Relaxed crystal structures

SrMg4Ni (Pmma), relaxed in r2SCAN:
{"group": "Pmma", "cell": {"a": 8.751, "b": 4.204, "c": 7.798}, "sites": [["Sr", "2e", 0.25, 0, 0.4113], ["Mg", "2a", 0, 0, 0], ["Mg", "2f", 0.25, 0.5, 0.0382], ["Mg", "4j", 0.0713, 0.5, 0.715], ["Ni", "2e", 0.25, 0, 0.8163]]}

Li3Sr3Ni4N4 (Immm), relaxed in r2SCAN:
{"group": "Immm", "cell": {"a": 4.008, "b": 6.986, "c": 16.656}, "sites": [["Li", "2a", 0, 0, 0], ["Li", "4j", 0.5, 0, 0.1161], ["Sr", "2c", 0.5, 0.5, 0], ["Sr", "4i", 0, 0, 0.2817], ["Ni", "8l", 0, 0.25, 0.1197], ["N", "4i", 0, 0, 0.1202], ["N", "4j", 0.5, 0, 0.3836]]}

Li3Sr3Ni4N4 (Immm), relaxed in LDA:
{"group": "Immm", "cell": {"a": 3.921, "b": 6.898, "c": 16.311}, "sites": [["Li", "2a", 0, 0, 0], ["Li", "4j", 0.5, 0, 0.1157], ["Sr", "2c", 0.5, 0.5, 0], ["Sr", "4i", 0, 0, 0.2815], ["Ni", "8l", 0, 0.2501, 0.1194], ["N", "4i", 0, 0, 0.1201], ["N", "4j", 0.5, 0, 0.3838]]}

SrNi2P4 (Fddd), relaxed in r2SCAN:
{"group": "Fddd", "origin": 2, "cell": {"a": 5.187, "b": 9.523, "c": 18.883}, "sites": [["Sr", "8a", 0.125, 0.125, 0.125], ["Ni", "16g", 0.125, 0.125, 0.505], ["P", "32h", 0.0645, 0.3176, 0.5681]]}

SrNi2P2 (Immm), relaxed in r2SCAN:
{"group": "Immm", "cell": {"a": 3.909, "b": 10.668, "c": 11.753}, "sites": [["Sr", "2a", 0, 0, 0], ["Sr", "4i", 0, 0, 0.3127], ["Ni", "4h", 0, 0.2243, 0.5], ["Ni", "8l", 0, 0.2634, 0.1532], ["P", "4g", 0, 0.3851, 0], ["P", "8l", 0, 0.3353, 0.3357]]}

SrNi2Sb2 (I4/mmm), relaxed in r2SCAN:
{"group": "I4/mmm", "cell": {"a": 4.428, "c": 10.848}, "sites": [["Sr", "2a", 0, 0, 0], ["Ni", "4d", 0, 0.5, 0.25], ["Sb", "4e", 0, 0, 0.3595]]}

SrNi2As2 (I4/mmm), relaxed in r2SCAN:
{"group": "I4/mmm", "cell": {"a": 4.084, "c": 10.873}, "sites": [["Sr", "2a", 0, 0, 0], ["Ni", "4d", 0, 0.5, 0.25], ["As", "4e", 0, 0, 0.3554]]}

SrNiIn4 (Cmcm), relaxed in r2SCAN:
{"group": "Cmcm", "cell": {"a": 4.489, "b": 17.174, "c": 7.313}, "sites": [["Sr", "4c", 0, 0.3796, 0.25], ["Ni", "4c", 0, 0.7255, 0.25], ["In", "4a", 0, 0, 0], ["In", "4c", 0, 0.5768, 0.25], ["In", "8f", 0, 0.1905, 0.0501]]}

NaNi2Ge (P63/mmc), relaxed in r2SCAN:
{"group": "P6_3/mmc", "cell": {"a": 4.02, "c": 10.152}, "sites": [["Na", "2c", "1/3", "2/3", 0.25], ["Ni", "4f", "1/3", "2/3", 0.529], ["Ge", "2a", 0, 0, 0]]}
